Relaxed structures: I4/mmm Bi2O2Se(101) on Cmcm Ta3N5(023)

3 cells of Bi2O2Se(101) on 1 of Ta3N5(023), with [010] along [100]; the film is strained by −0.3% and −4.0% in the plane and +2.0% along its normal. The learned potential PET-MAD placed the film on the substrate, for up to three pairs of terminations. DFT then relaxed up to 6 Å on each side of the interface, with the rest of the substrate held and the rest of the film rigid, and the same atoms of each slab alone.

The interface (36 Bi, 80 N, 36 O, 18 Se and 48 Ta atoms), relaxed in r2SCAN+rVV10:
218
Lattice="3.874 0 0 1.937 18.4787 0 0 0 60.48" pbc="T T F"
N 1.937 7.417 7.887
N 1.934 10.806 8.377
N 3.871 13.347 8.378
N 3.874 4.981 8.635
N 3.872 17.243 8.67
Ta 3.873 11.429 8.783
Ta 1.935 5.808 8.885
Ta 1.937 8.786 9.192
Ta 3.872 15.049 9.166
Ta 1.937 17.672 9.291
N 1.934 15.5 9.49
N 3.872 9.266 9.627
N 3.872 1.185 9.702
Ta 3.873 3.26 9.73
N 1.936 3.696 10.034
N 1.936 6.911 10.446
N 3.875 11.753 10.716
N 3.872 14.883 11.205
N 1.938 17.472 11.262
N 1.935 9.404 11.56
Ta 1.936 15.393 11.61
N 3.873 3.138 11.736
Ta 3.872 9.873 11.653
Ta 3.876 0.863 11.802
Ta 1.938 3.562 12.159
N 1.936 1.244 12.272
Ta 1.936 7.459 12.336
Ta 3.876 12.822 12.301
N 1.936 13.477 12.448
N 1.937 5.391 12.675
N 3.873 7.992 12.768
N 3.874 11.14 13.273
N 1.937 15.957 13.548
N 3.874 0.642 14.048
N 1.937 3.228 14.16
Ta 1.937 1.205 14.424
N 3.874 13.624 14.371
N 1.937 7.354 14.537
Ta 1.937 14.196 14.585
Ta 1.937 5.104 14.684
Ta 3.874 7.77 14.983
N 3.874 5.52 15.13
Ta 1.937 17.157 15.082
Ta 3.874 11.669 15.243
N 3.874 17.728 15.296
N 3.874 9.646 15.507
N 1.937 12.232 15.619
N 1.937 15.396 16.119
N 1.937 1.734 16.394
N 1.937 4.898 16.894
N 3.874 7.484 17.006
N 1.937 17.881 17.218
Ta 3.874 5.462 17.27
N 3.874 11.611 17.383
Ta 3.874 18.452 17.432
Ta 3.874 9.36 17.53
Ta 1.937 12.027 17.83
Ta 1.937 2.934 17.928
N 1.937 9.776 17.977
N 3.874 3.506 18.142
Ta 1.937 15.925 18.089
N 1.937 13.902 18.353
N 3.874 16.488 18.466
N 1.937 1.174 18.965
N 3.874 5.99 19.241
N 3.874 9.155 19.74
N 1.937 11.741 19.853
N 1.937 3.658 20.064
Ta 1.937 9.718 20.117
N 1.937 15.867 20.229
Ta 3.874 4.23 20.278
Ta 1.937 13.616 20.376
Ta 3.874 16.283 20.676
Ta 3.874 7.19 20.774
N 3.874 14.032 20.823
Ta 1.937 1.703 20.935
N 1.937 7.762 20.988
N 3.874 18.158 21.199
N 3.874 2.266 21.312
N 3.874 5.43 21.811
N 1.937 10.246 22.087
N 1.937 13.411 22.586
N 3.874 15.997 22.699
N 3.874 7.914 22.91
Ta 3.874 13.974 22.963
N 1.937 1.644 23.075
Ta 1.937 8.486 23.124
Ta 3.874 17.872 23.222
Ta 3.874 2.06 23.522
Ta 1.937 11.447 23.62
N 1.937 18.288 23.669
Ta 3.874 5.959 23.782
N 3.874 12.018 23.834
N 3.874 3.936 24.046
N 1.937 6.522 24.158
N 1.937 9.686 24.657
N 3.873 14.474 24.903
N 3.875 17.651 25.394
N 3.869 1.786 25.535
N 1.937 12.147 25.745
Ta 1.939 18.209 25.769
Ta 3.874 12.698 25.937
N 3.873 5.881 25.952
Ta 3.873 3.645 26.09
Ta 3.875 15.723 26.389
Ta 1.936 6.224 26.452
N 1.936 4.056 26.611
Ta 1.937 10.239 26.625
N 1.938 16.253 26.599
N 1.936 8.179 26.899
N 3.873 10.761 27.028
N 3.876 13.937 27.408
N 3.897 0.248 27.668
N 3.874 3.491 28.355
N 1.936 6.041 28.524
N 3.875 16.411 28.49
Ta 1.938 3.875 28.841
Ta 1.935 7.999 28.823
N 1.936 10.186 28.848
Ta 1.936 16.868 28.762
Ta 3.879 1.37 29.17
Ta 3.875 14.348 29.293
N 3.872 8.304 29.384
Ta 3.873 10.457 29.428
N 1.938 1.952 29.463
N 3.871 12.451 29.696
N 1.938 14.884 29.681
N 1.913 18.181 30.167
O 1.936 4.442 30.782
Bi 3.865 6.133 31.04
O 3.869 10.458 31.362
Bi 1.949 12.373 31.436
Bi 4.013 17.895 31.812
O 1.946 16.7 32.226
Se 1.927 7.712 32.252
Se 3.809 1.634 32.762
Se 3.878 13.904 32.778
O 3.84 5.055 32.984
Bi 1.969 3.81 33.068
O 1.94 11.065 33.437
Bi 3.877 9.922 33.631
O 3.893 17.163 33.985
Bi 1.961 16.035 34.197
Bi 3.876 6.415 35.216
Bi 1.942 12.674 35.246
Bi 1.949 0.55 35.346
O 1.945 5.209 35.424
O 3.881 11.414 35.455
O 1.947 17.79 35.645
Se 1.948 8.614 36.276
Se 3.881 2.521 36.614
Se 3.885 14.692 36.598
O 3.882 5.831 37.383
O 1.945 11.991 37.383
O 3.882 18.151 37.383
Bi 1.945 4.635 37.731
Bi 3.882 10.794 37.731
Bi 1.945 16.954 37.731
Bi 1.945 1.42 38.947
Bi 3.882 7.58 38.947
Bi 1.945 13.739 38.947
O 3.883 0.218 39.295
O 1.946 6.378 39.295
O 3.883 12.537 39.295
Se 3.882 3.584 40.227
Se 1.946 9.744 40.227
Se 3.882 15.904 40.227
O 1.945 0.802 41.158
O 3.882 6.961 41.158
O 1.945 13.121 41.158
Bi 1.945 5.765 41.507
Bi 3.882 11.924 41.507
Bi 1.945 18.084 41.507
Bi 1.945 2.55 42.723
Bi 3.882 8.709 42.723
Bi 1.945 14.869 42.723
O 3.883 1.348 43.071
O 1.946 7.508 43.071
O 3.883 13.667 43.071
Se 3.882 4.714 44.002
Se 1.946 10.874 44.002
Se 3.882 17.034 44.002
O 1.945 1.932 44.934
O 3.882 8.091 44.934
O 1.945 14.251 44.934
Bi 3.882 0.735 45.282
Bi 1.945 6.895 45.282
Bi 3.882 13.054 45.282
Bi 1.945 3.68 46.499
Bi 3.882 9.839 46.499
Bi 1.945 15.999 46.499
O 3.883 2.478 46.847
O 1.946 8.637 46.847
O 3.883 14.797 46.847
Se 3.882 5.844 47.778
Se 1.946 12.004 47.778
Se 3.882 18.163 47.778
O 1.947 3.022 48.704
O 3.884 9.181 48.704
O 1.947 15.341 48.704
Bi 3.885 1.76 48.969
Bi 1.948 7.919 48.969
Bi 3.885 14.079 48.969
Bi 1.942 4.676 50.454
Bi 3.879 10.835 50.454
Bi 1.942 16.995 50.454
O 3.882 3.46 50.648
O 1.945 9.619 50.648
O 3.882 15.779 50.648
Se 1.954 0.713 51.56
Se 3.891 6.873 51.56
Se 1.954 13.032 51.56
O 1.945 3.863 52.473
O 3.882 10.023 52.473
O 1.945 16.183 52.473
Bi 3.87 2.633 52.64
Bi 1.933 8.793 52.64
Bi 3.87 14.952 52.64

The strained slab of I4/mmm Bi2O2Se(101) alone (36 Bi, 36 O and 18 Se atoms), relaxed in r2SCAN+rVV10:
90
Lattice="3.874 0 0 1.937 18.4787 0 0 0 34.56" pbc="T T F"
Bi 3.879 5.669 6.748
Bi 1.942 11.829 6.748
Bi 3.879 17.988 6.748
O 1.944 4.434 6.922
O 3.881 10.593 6.922
O 1.944 16.753 6.922
Se 3.882 1.401 7.809
Se 1.945 7.561 7.809
Se 3.882 13.721 7.809
O 3.88 4.837 8.741
O 1.943 10.997 8.741
O 3.88 17.156 8.741
Bi 1.942 3.645 8.932
Bi 3.879 9.805 8.933
Bi 1.942 15.964 8.933
Bi 1.944 0.379 10.439
Bi 3.881 6.539 10.439
Bi 1.944 12.698 10.439
O 1.944 5.28 10.684
O 3.881 11.44 10.684
O 1.944 17.599 10.684
Se 3.881 2.456 11.646
Se 1.944 8.616 11.646
Se 3.881 14.775 11.646
O 3.881 5.81 12.543
O 1.944 11.97 12.543
O 3.881 18.129 12.543
Bi 1.944 4.614 12.892
Bi 3.881 10.773 12.892
Bi 1.944 16.933 12.892
Bi 1.944 1.399 14.108
Bi 3.881 7.558 14.108
Bi 1.944 13.718 14.108
O 3.882 0.197 14.456
O 1.945 6.356 14.456
O 3.882 12.516 14.456
Se 3.881 3.563 15.387
Se 1.944 9.723 15.387
Se 3.881 15.882 15.387
O 1.944 0.78 16.319
O 3.881 6.94 16.319
O 1.944 13.1 16.319
Bi 1.944 5.744 16.667
Bi 3.881 11.903 16.667
Bi 1.944 18.063 16.667
Bi 1.944 2.529 17.884
Bi 3.881 8.688 17.884
Bi 1.944 14.848 17.884
O 3.882 1.327 18.231
O 1.945 7.486 18.231
O 3.882 13.646 18.231
Se 3.881 4.693 19.163
Se 1.944 10.853 19.163
Se 3.881 17.012 19.163
O 1.944 1.911 20.095
O 3.881 8.07 20.095
O 1.944 14.23 20.095
Bi 3.881 0.714 20.443
Bi 1.944 6.874 20.443
Bi 3.881 13.033 20.443
Bi 1.944 3.659 21.66
Bi 3.881 9.818 21.66
Bi 1.944 15.978 21.66
O 3.882 2.457 22.007
O 1.945 8.616 22.007
O 3.882 14.776 22.007
Se 3.881 5.823 22.939
Se 1.944 11.983 22.939
Se 3.881 18.142 22.939
O 1.946 3.001 23.864
O 3.883 9.16 23.864
O 1.946 15.32 23.864
Bi 3.884 1.738 24.13
Bi 1.947 7.898 24.13
Bi 3.884 14.057 24.13
Bi 1.94 4.655 25.614
Bi 3.877 10.814 25.614
Bi 1.94 16.974 25.614
O 3.881 3.439 25.809
O 1.944 9.598 25.809
O 3.881 15.758 25.809
Se 1.952 0.692 26.72
Se 3.889 6.852 26.72
Se 1.952 13.011 26.72
O 1.944 3.842 27.634
O 3.881 10.002 27.634
O 1.944 16.161 27.634
Bi 3.869 2.612 27.801
Bi 1.932 8.772 27.801
Bi 3.869 14.931 27.801
